Relaxed point defects in ScAl3N4 (Pmn21)

Each is one defect in a periodic cell, named by the atoms that it adds and removes. Nearby atoms may have rearranged, and its site needn't be the most stable one. Unless it was free, the lattice is the bulk crystal's, which may come from another functional.

One interstitial Cu atom (Al24CuN32Sc8, charge +3, atomic moments summing to 1.7 μB), loosely relaxed in r2SCAN:
65
Lattice="6.4424 5.573 -5.0282 6.4424 -5.573 -5.0282 -6.4424 5.573 -5.0282" pbc="T T T"
N 6.442 4.648 -12.978
Al 4.832 3.666 -12.548
Al 8.052 3.667 -12.547
N 6.443 1.025 -10.691
N 4.704 3.625 -10.671
N 8.178 3.623 -10.671
N 1.763 9.247 -10.657
N 1.66 3.581 -10.601
N 3.305 0.809 -10.509
N 9.579 0.807 -10.515
N 3.206 6.427 -10.432
Al 1.786 1.736 -10.148
Al 4.849 1.854 -10.076
Al 8.038 1.852 -10.076
Sc 6.442 4.6 -10.062
Al 3.219 4.538 -10.008
Al 1.636 7.504 -10.032
Cu -0.002 2.878 -9.257
N -1.448 1.917 -8.211
N 1.443 1.918 -8.21
N 4.91 1.93 -8.191
N 7.977 1.928 -8.19
N -1.493 7.478 -8.166
N 1.491 7.479 -8.164
N 3.241 -1.1 -8.113
N 9.642 -1.098 -8.111
N 3.214 4.433 -8.14
N -0.002 4.588 -8.053
N 6.442 4.688 -7.877
N 6.442 -0.847 -7.782
Sc 3.192 6.447 -7.659
Sc 3.227 0.908 -7.566
Sc 9.657 0.907 -7.561
Al 6.443 1.118 -7.585
Al -0.001 6.541 -7.567
Al 4.819 -1.921 -7.509
Al 8.064 -1.922 -7.508
Al -0.002 0.881 -7.464
Al -1.652 3.705 -7.464
Al 1.648 3.706 -7.462
Al 4.821 3.688 -7.504
Al 8.064 3.688 -7.505
N 6.442 1.306 -5.704
N 6.441 -4.451 -5.578
N 4.78 -1.992 -5.574
N 0 1.038 -5.608
N -1.681 3.61 -5.606
N 1.68 3.61 -5.604
N 4.679 3.674 -5.627
Sc 6.441 -0.652 -5.467
N 3.236 0.855 -5.411
Al 4.653 -3.838 -5.124
Sc 6.442 4.601 -5.076
Al 3.22 -1.033 -4.984
Al -1.6 1.84 -4.982
Al 1.601 1.838 -4.983
Al 4.804 1.93 -5.005
Al -3.182 4.544 -4.989
Al 3.18 4.544 -4.988
Sc -0.001 4.638 -4.97
N 3.227 -1.137 -3.115
N -1.501 1.905 -3.093
N 1.503 1.904 -3.094
Sc 3.251 0.873 -2.625
Al 0.001 0.99 -2.492

One interstitial Cu atom (Al24CuN32Sc8, charge -1), loosely relaxed in r2SCAN:
65
Lattice="6.4424 5.573 -5.0282 6.4424 -5.573 -5.0282 -6.4424 5.573 -5.0282" pbc="T T T"
N 6.432 4.711 -12.95
Al 4.796 3.738 -12.532
Al 8.034 3.714 -12.522
N 1.845 3.467 -10.91
N 4.671 3.704 -10.653
N 8.174 3.693 -10.65
N 1.727 9.198 -10.665
N 9.665 0.894 -10.499
N 6.428 1.234 -10.512
N 3.302 6.491 -10.527
N 3.239 0.842 -10.415
Al 1.622 1.857 -10.067
Sc 6.415 4.665 -10.11
Al 1.618 7.387 -10.076
Sc 0.029 10.214 -10.075
Al 8.099 1.93 -10.027
Al 4.775 1.958 -9.995
Al 3.056 4.609 -9.996
Cu 1.05 5.479 -8.765
N 9.693 -1.067 -8.223
N 1.507 1.933 -8.177
N 7.992 1.939 -8.157
N -1.48 1.959 -8.184
N 3.194 -1.119 -8.144
N 4.928 1.929 -8.145
N 3.346 4.409 -8.074
N -1.558 7.543 -8.135
N 1.418 7.537 -8.114
N 6.462 -0.907 -7.931
N 6.487 4.669 -7.944
Al 8.136 -1.963 -7.714
Sc 3.209 6.445 -7.655
Al 4.791 -1.937 -7.6
Sc 3.232 0.903 -7.615
Sc 9.7 0.913 -7.602
Al 6.457 1.039 -7.626
Al 0.001 1.02 -7.543
Al -1.642 3.69 -7.46
Al 1.665 3.667 -7.489
Al 4.918 3.669 -7.48
Al 8.077 3.69 -7.517
N -0.127 4.776 -7.426
Al -0.124 6.74 -7.313
N 4.709 -1.95 -5.699
Sc 6.549 -0.977 -5.652
N 0.024 1.1 -5.67
N 6.409 1.155 -5.744
N 6.447 -4.499 -5.645
N -1.755 3.611 -5.57
N 1.77 3.615 -5.605
N 4.774 3.65 -5.61
N 3.252 0.87 -5.465
Sc -0.002 4.688 -5.238
Al 1.642 1.837 -5.054
Al 3.261 4.589 -5.06
Al 4.839 -3.684 -5.041
Al 3.262 -0.993 -5.015
Al -1.579 1.859 -5.025
Al 4.845 1.871 -5.014
Al -3.233 4.54 -4.989
N 1.507 1.831 -3.204
N 3.235 -1.096 -3.121
N -1.484 1.871 -3.145
Sc 3.214 0.902 -2.523
Al 0.012 0.963 -2.504

One interstitial Cu atom (Al24CuN32Sc8, charge -3), loosely relaxed in r2SCAN:
65
Lattice="6.4424 5.573 -5.0282 6.4424 -5.573 -5.0282 -6.4424 5.573 -5.0282" pbc="T T T"
N 6.431 4.695 -12.967
Al 4.812 3.708 -12.581
Al 8.036 3.669 -12.586
N 6.597 1.258 -10.663
N 4.636 3.58 -10.695
N 1.587 3.698 -10.651
N 8.183 3.681 -10.713
N 1.839 9.124 -10.615
N 9.597 0.917 -10.418
N 3.208 6.36 -10.385
Al 4.895 1.803 -10.113
Sc 6.421 4.54 -10.079
Al 8.103 1.963 -9.983
Al 3.154 4.492 -10.02
Al 1.604 7.406 -10.011
Al 1.239 2.002 -9.864
N 4.858 1.902 -8.198
N 1.506 7.46 -8.153
N -1.464 7.569 -8.232
N 3.281 -1.219 -8.095
N 9.638 -1.051 -8.116
N -1.599 1.919 -8.09
N 7.907 1.997 -8.111
N 3.156 4.452 -8.133
N 6.41 -0.847 -7.982
N 1.306 2.054 -7.987
N 6.365 4.637 -7.944
N -0.053 4.751 -7.878
Sc 3.076 0.874 -7.828
Al 6.399 1.025 -7.557
Al 4.901 -1.947 -7.492
Al 8.003 -1.858 -7.548
Sc 9.589 0.949 -7.503
Al -0.095 0.979 -7.464
Al 4.772 3.674 -7.523
Al 8.074 3.828 -7.451
Sc 3.235 6.469 -7.549
Al -0.041 6.638 -7.48
Al -1.656 3.709 -7.447
Al 1.537 3.771 -7.43
N -2.209 5.811 -5.822
N 6.415 1.139 -5.671
N 4.682 3.718 -5.652
Cu -4.199 5.876 -5.701
N 6.133 -4.341 -5.571
N 4.717 -1.872 -5.633
N 0.017 0.94 -5.592
N -1.591 3.317 -5.615
N 1.652 3.744 -5.585
N 3.192 0.934 -5.453
Sc -0.173 4.798 -5.165
Al 3.205 -0.945 -5.095
Al 1.558 1.926 -5.056
Al 4.807 1.957 -5.064
Sc 6.53 4.801 -5.149
Sc 6.361 -0.83 -5.008
Al 3.18 4.617 -4.975
Al 4.65 -3.608 -4.926
Al -1.552 1.672 -4.912
Al -2.981 4.247 -4.919
N 3.239 -1.188 -3.251
N 1.472 2.01 -3.207
N -1.458 1.836 -3.059
Sc 3.239 0.848 -2.75
Al 0.163 0.95 -2.367

One interstitial Cu atom (Al24CuN32Sc8, charge -2, atomic moments summing to 0.6 μB), loosely relaxed in r2SCAN:
65
Lattice="6.4424 5.573 -5.0282 6.4424 -5.573 -5.0282 -6.4424 5.573 -5.0282" pbc="T T T"
N 6.428 4.693 -12.975
Al 4.812 3.705 -12.576
Al 8.038 3.677 -12.577
N 6.608 1.251 -10.677
N 4.644 3.587 -10.686
N 1.58 3.708 -10.654
N 8.181 3.685 -10.7
N 1.834 9.172 -10.638
N 9.595 0.903 -10.429
N 3.2 6.369 -10.406
Al 4.929 1.816 -10.097
Sc 6.425 4.543 -10.066
Al 8.11 1.953 -9.995
Al 3.15 4.5 -10.02
Al 1.602 7.429 -10.031
Al 1.194 2.024 -9.898
N 4.872 1.921 -8.192
N 1.503 7.48 -8.172
N -1.47 7.558 -8.223
N 3.273 -1.207 -8.101
N 9.633 -1.074 -8.119
N -1.589 1.908 -8.115
N 7.913 1.973 -8.121
N 3.167 4.454 -8.131
N 6.405 -0.853 -7.983
N 1.318 2.041 -8.022
N -0.05 4.747 -7.886
N 6.407 4.661 -7.905
Sc 3.091 0.889 -7.795
Al 6.398 1.018 -7.556
Sc 3.211 6.472 -7.56
Al 4.887 -1.931 -7.484
Al 7.996 -1.867 -7.547
Sc 9.601 0.923 -7.524
Al -0.088 0.977 -7.466
Al -1.648 3.694 -7.475
Al 4.783 3.686 -7.507
Al 8.075 3.756 -7.479
Al -0.027 6.637 -7.492
Al 1.543 3.76 -7.437
N -2.212 5.822 -5.762
N 6.417 1.156 -5.675
N 6.122 -4.361 -5.62
N 4.709 -1.871 -5.619
N 0.024 0.936 -5.59
N -1.58 3.312 -5.649
N 1.65 3.719 -5.584
N 4.687 3.718 -5.641
Cu -4.155 5.887 -5.569
N 3.198 0.934 -5.475
Sc -0.165 4.793 -5.172
Al 3.202 -0.935 -5.073
Al 4.804 1.955 -5.059
Sc 6.503 4.794 -5.121
Sc 6.361 -0.81 -5.015
Al 1.566 1.912 -5.035
Al 3.173 4.605 -4.978
Al 4.647 -3.623 -4.948
Al -1.562 1.67 -4.944
Al -2.953 4.214 -4.918
N 3.222 -1.153 -3.215
N 1.475 1.969 -3.169
N -1.494 1.859 -3.09
Sc 3.261 0.87 -2.676
Al 0.064 0.985 -2.421

One interstitial Cu atom (Al24CuN32Sc8, atomic moments summing to 0.7 μB), loosely relaxed in r2SCAN:
65
Lattice="6.4424 5.573 -5.0282 6.4424 -5.573 -5.0282 -6.4424 5.573 -5.0282" pbc="T T T"
N 6.442 4.677 -12.99
Al 4.828 3.708 -12.556
Al 8.046 3.691 -12.565
N 1.778 3.555 -10.791
N 4.712 3.674 -10.677
N 8.161 3.664 -10.686
N 1.719 9.221 -10.671
N 6.422 1.171 -10.592
N 3.266 6.476 -10.581
N 3.228 0.857 -10.469
N 9.667 0.89 -10.374
Al 1.622 1.863 -10.064
Al 3.183 4.599 -10.111
Sc 6.436 4.655 -10.101
Al 1.617 7.426 -10.109
Al 4.782 1.916 -10.037
Al 8.052 1.919 -10.026
Cu 1.439 5.473 -8.66
N 3.211 -1.12 -8.161
N 9.68 -1.107 -8.166
N -1.467 1.934 -8.151
N 1.516 1.89 -8.167
N 4.887 1.959 -8.178
N 7.936 1.958 -8.17
N -1.512 7.518 -8.167
N 3.199 4.523 -8.132
N 1.522 7.471 -8.136
N 6.449 -0.87 -7.913
N 6.434 4.69 -7.938
Sc 9.667 0.92 -7.679
Al 4.825 -1.898 -7.58
Al 8.089 -1.929 -7.615
Sc 3.23 0.88 -7.592
Al 6.419 1.063 -7.608
N -0.052 4.685 -7.615
Al 0.007 0.977 -7.535
Al -1.63 3.677 -7.49
Al 4.818 3.711 -7.531
Al 8.046 3.699 -7.52
Sc 3.323 6.559 -7.455
Al 1.607 3.579 -7.422
Al -0.081 6.646 -7.414
N 4.688 -1.964 -5.69
N 0.019 1.082 -5.656
N 6.4 1.202 -5.746
N 4.706 3.667 -5.657
N 6.44 -4.485 -5.642
N -1.746 3.629 -5.607
N 1.745 3.604 -5.574
Sc 6.485 -0.882 -5.469
N 3.237 0.862 -5.436
Sc -0.01 4.67 -5.194
Sc 6.439 4.646 -5.095
Al 4.867 -3.67 -4.983
Al 3.236 -1.017 -5.019
Al 1.625 1.829 -5.008
Al -1.604 1.86 -5.048
Al 4.826 1.895 -5.033
Al -3.231 4.56 -5.011
Al 3.228 4.567 -4.998
N -1.46 1.915 -3.166
N 1.516 1.866 -3.151
N 3.22 -1.121 -3.13
Sc 3.233 0.888 -2.571
Al 0.017 0.989 -2.501

One interstitial Cu atom (Al60CuN80Sc20, charge +1), relaxed in r2SCAN:
161
Lattice="-12.8849 0 0 -6.4424 -5.573 10.0565 -6.4424 11.1461 5.0282" pbc="T T T"
N -14.389 1.911 1.903
N -11.382 1.911 1.904
N -7.938 1.914 1.905
N -4.948 1.914 1.905
N -12.886 -0.882 2.114
N -6.444 -0.887 2.121
N -12.885 4.65 2.108
N -6.443 4.689 2.117
Sc -9.66 0.912 2.469
Sc -3.226 0.912 2.469
Al -12.885 0.996 2.533
Al -6.443 0.993 2.544
Al -14.504 3.67 2.533
Al -11.267 3.67 2.533
Al -8.041 3.68 2.537
Al -4.844 3.68 2.537
N -14.616 -1.901 4.411
N -11.156 -1.901 4.411
N -8.162 -1.923 4.417
N -4.725 -1.923 4.417
N -12.885 1.105 4.421
N -6.443 1.1 4.432
N -14.611 3.649 4.416
N -11.159 3.649 4.416
N -8.153 3.655 4.428
N -4.733 3.654 4.428
N -12.885 6.652 4.446
N -6.443 6.672 4.431
N -17.608 9.227 4.412
N -14.622 9.219 4.448
N -11.149 9.219 4.447
N -8.163 9.228 4.412
N -16.111 0.886 4.645
N -9.659 0.885 4.645
N -16.111 6.45 4.632
N -9.66 6.45 4.631
Al -16.114 -0.998 5.045
Al -9.658 -0.998 5.045
Sc -12.886 -0.907 4.966
Sc -6.443 -0.916 4.971
Al -14.496 1.882 5.043
Al -11.275 1.882 5.043
Sc -12.885 4.629 5.006
Sc -6.443 4.67 4.992
Al -17.712 7.464 5.04
Al -8.059 7.464 5.04
Sc -12.885 10.232 4.992
Sc -6.443 10.239 4.974
Al -8.052 1.882 5.05
Al -4.834 1.882 5.05
Al -16.107 4.57 5.05
Al -9.663 4.57 5.05
Al -14.504 7.442 5.058
Al -11.267 7.442 5.058
Al -16.123 10.156 5.068
Al -9.648 10.156 5.067
N -14.383 -3.644 6.922
N -11.388 -3.644 6.922
N -7.939 -3.647 6.929
N -4.947 -3.647 6.929
N -16.106 -1.111 6.933
N -9.666 -1.112 6.933
N -17.827 1.919 6.939
N -14.379 1.928 6.925
N -11.391 1.928 6.925
N -7.943 1.919 6.939
N -16.101 4.473 6.937
N -9.669 4.473 6.937
N -17.815 7.513 6.917
N -14.386 7.49 6.936
N -11.384 7.49 6.937
N -7.955 7.513 6.916
N -16.104 10.051 6.946
N -9.668 10.051 6.946
N -12.886 -0.877 7.14
N -6.443 -0.88 7.149
N -19.328 4.713 7.216
N -12.885 4.687 7.161
Sc -16.09 0.898 7.449
Sc -9.68 0.897 7.447
Sc -16.109 6.485 7.487
Sc -9.661 6.485 7.487
Al -19.328 6.638 7.528
Al -17.72 -1.883 7.559
Al -14.49 -1.882 7.558
Al -11.282 -1.882 7.557
Al -8.052 -1.883 7.559
Al -12.885 1.001 7.56
Al -6.443 0.996 7.558
Al -17.694 3.679 7.551
Al -14.494 3.687 7.569
Al -11.276 3.687 7.569
Al -8.076 3.679 7.551
Al -12.885 6.57 7.569
Al -17.716 9.276 7.561
Al -14.496 9.26 7.565
Al -11.276 9.26 7.565
Al -8.056 9.276 7.561
N -12.886 -4.491 9.443
N -17.602 -1.929 9.443
N -14.597 -1.935 9.44
N -11.174 -1.935 9.44
N -8.169 -1.928 9.443
N -12.885 1.1 9.447
N -17.593 3.639 9.438
N -8.177 3.639 9.44
N -19.328 6.778 9.411
N -6.443 -4.47 9.45
N -19.327 1.101 9.461
N -14.607 3.648 9.45
N -11.162 3.648 9.45
N -12.886 6.674 9.454
N -16.069 0.855 9.628
N -9.702 0.855 9.627
N -16.106 -4.694 9.655
N -9.665 -4.694 9.654
N -16.111 6.459 9.659
N -9.66 6.459 9.658
Sc -19.326 4.776 9.757
Sc -19.328 -0.931 9.985
Sc -12.886 -0.913 9.998
Al -17.636 1.834 10.003
Al -8.135 1.832 10.002
Sc -12.885 4.665 9.995
Al -17.714 -3.696 10.077
Al -14.494 -3.699 10.075
Al -11.277 -3.699 10.074
Al -8.057 -3.696 10.077
Al -16.095 -1.022 10.071
Al -9.676 -1.022 10.071
Al -14.483 1.881 10.073
Al -11.287 1.88 10.072
Al -16.099 4.579 10.078
Al -9.671 4.579 10.078
Al -20.952 7.49 10.073
Al -17.704 7.491 10.073
Al -14.494 7.459 10.075
Al -11.277 7.459 10.075
Cu -19.33 2.925 11.356
N -16.099 -1.119 11.963
N -9.672 -1.119 11.963
N -20.871 1.874 11.968
N -17.785 1.876 11.968
N -14.38 1.92 11.96
N -11.389 1.92 11.96
N -22.586 4.488 11.965
N -16.069 4.488 11.964
N -19.327 4.717 12.155
N -12.885 4.695 12.167
Sc -22.579 0.88 12.528
Sc -16.076 0.881 12.527
Sc -22.553 6.506 12.512
Sc -16.103 6.506 12.511
Al -19.327 0.887 12.65
Al -12.885 0.992 12.594
Al -14.474 3.691 12.589
Al -11.297 3.69 12.589
Al -19.328 6.583 12.577
Al -12.885 6.574 12.591
Al -21.054 3.731 12.66
Al -17.603 3.731 12.66

One interstitial Cu atom (Al60CuN80Sc20, charge +2, atomic moments summing to 0.9 μB), relaxed in r2SCAN:
161
Lattice="-12.8849 0 0 -6.4424 -5.573 10.0565 -6.4424 11.1461 5.0282" pbc="T T T"
N -14.392 1.921 1.902
N -11.377 1.922 1.903
N -7.94 1.928 1.911
N -4.947 1.926 1.911
N -12.886 -0.872 2.108
N -6.443 -0.879 2.146
N -12.885 4.665 2.111
N -6.443 4.693 2.118
Sc -9.657 0.918 2.473
Sc -3.228 0.918 2.471
Al -12.885 1.006 2.527
Al -14.503 3.68 2.535
Al -11.267 3.681 2.537
Al -8.044 3.696 2.539
Al -4.842 3.694 2.539
Al -6.443 1.009 2.554
N -14.625 -1.876 4.399
N -11.145 -1.875 4.399
N -8.164 -1.935 4.42
N -4.721 -1.935 4.419
N -12.885 1.115 4.415
N -6.443 1.106 4.444
N -14.61 3.66 4.419
N -11.159 3.66 4.42
N -8.151 3.665 4.434
N -4.733 3.664 4.434
N -12.886 6.661 4.432
N -6.443 6.683 4.427
N -17.599 9.237 4.401
N -14.602 9.22 4.435
N -11.17 9.221 4.433
N -8.172 9.237 4.401
N -16.096 6.457 4.607
N -9.676 6.457 4.604
N -16.115 0.894 4.66
N -9.654 0.895 4.661
Al -16.12 -0.994 5.045
Al -9.65 -0.994 5.045
Sc -12.886 -0.897 4.956
Sc -6.442 -0.922 4.955
Al -14.492 1.891 5.04
Al -11.278 1.891 5.04
Al -16.107 4.579 5.049
Sc -12.884 4.642 5.006
Sc -6.442 4.683 4.992
Al -17.701 7.474 5.017
Al -8.071 7.474 5.016
Sc -12.886 10.234 5.026
Sc -6.443 10.235 4.969
Al -8.048 1.893 5.054
Al -4.836 1.891 5.053
Al -9.661 4.58 5.05
Al -14.497 7.451 5.063
Al -11.275 7.452 5.063
Al -16.109 10.157 5.057
Al -9.662 10.157 5.056
N -7.943 -3.663 6.927
N -4.942 -3.664 6.927
N -14.38 -3.645 6.916
N -11.391 -3.646 6.916
N -16.103 -1.124 6.93
N -9.668 -1.125 6.93
N -14.375 1.934 6.921
N -11.395 1.934 6.922
N -16.116 4.476 6.949
N -17.798 7.536 6.892
N -14.383 7.493 6.937
N -11.386 7.493 6.937
N -7.972 7.535 6.891
N -16.092 10.061 6.938
N -9.679 10.061 6.937
N -17.829 1.919 6.952
N -7.94 1.92 6.954
N -9.649 4.475 6.953
N -12.886 -0.874 7.136
N -6.443 -0.903 7.132
N -12.883 4.689 7.169
N -19.326 4.745 7.254
Sc -16.077 0.886 7.408
Sc -9.693 0.886 7.406
Al -6.442 0.965 7.535
Sc -16.11 6.497 7.488
Sc -9.66 6.497 7.49
Al -19.328 6.702 7.484
Al -17.708 9.295 7.55
Al -8.063 9.295 7.549
Al -17.716 -1.897 7.551
Al -14.484 -1.885 7.559
Al -11.288 -1.885 7.558
Al -8.054 -1.897 7.551
Al -12.885 1.003 7.555
Al -17.707 3.676 7.553
Al -14.498 3.689 7.567
Al -11.268 3.688 7.568
Al -8.056 3.675 7.557
Al -12.885 6.573 7.574
Al -14.497 9.262 7.571
Al -11.273 9.262 7.57
N -12.886 -4.502 9.44
N -6.442 -4.475 9.449
N -17.594 -1.938 9.437
N -14.589 -1.941 9.442
N -11.183 -1.943 9.441
N -8.176 -1.938 9.437
N -19.328 1.051 9.434
N -12.886 1.107 9.443
N -14.633 3.646 9.45
N -11.131 3.645 9.45
N -19.327 6.88 9.371
N -20.988 3.61 9.498
N -17.655 3.616 9.484
N -12.884 6.664 9.457
N -16.053 0.837 9.606
N -9.723 0.833 9.603
N -16.098 -4.693 9.655
N -9.673 -4.693 9.654
Sc -19.319 4.916 9.655
N -9.637 6.449 9.655
N -16.132 6.45 9.655
Al -17.616 1.765 9.933
Al -8.16 1.753 9.938
Sc -19.327 -0.97 9.99
Sc -12.885 -0.911 9.997
Sc -12.883 4.652 9.98
Al -17.709 -3.704 10.074
Al -14.489 -3.701 10.079
Al -11.282 -3.703 10.079
Al -8.061 -3.704 10.074
Al -16.087 -1.034 10.066
Al -9.685 -1.037 10.065
Al -14.484 1.877 10.065
Al -11.288 1.876 10.065
Al -16.116 4.575 10.094
Al -9.65 4.574 10.097
Al -14.497 7.447 10.077
Al -11.272 7.447 10.077
Al -20.963 7.527 10.071
Al -17.691 7.528 10.07
Cu -19.34 2.944 10.987
N -20.787 1.93 11.905
N -17.886 1.943 11.899
N -16.102 -1.086 11.966
N -9.669 -1.09 11.964
N -14.399 1.91 11.958
N -11.377 1.911 11.957
N -22.559 4.477 11.972
N -16.098 4.477 11.97
N -19.328 4.698 12.111
N -12.886 4.682 12.15
Sc -22.545 0.91 12.508
Sc -16.12 0.916 12.503
Sc -22.546 6.501 12.518
Sc -16.108 6.502 12.516
Al -19.333 0.907 12.639
Al -12.887 0.992 12.59
Al -20.991 3.748 12.645
Al -14.484 3.692 12.58
Al -11.288 3.691 12.581
Al -17.669 3.754 12.642
Al -19.328 6.577 12.573
Al -12.885 6.563 12.586
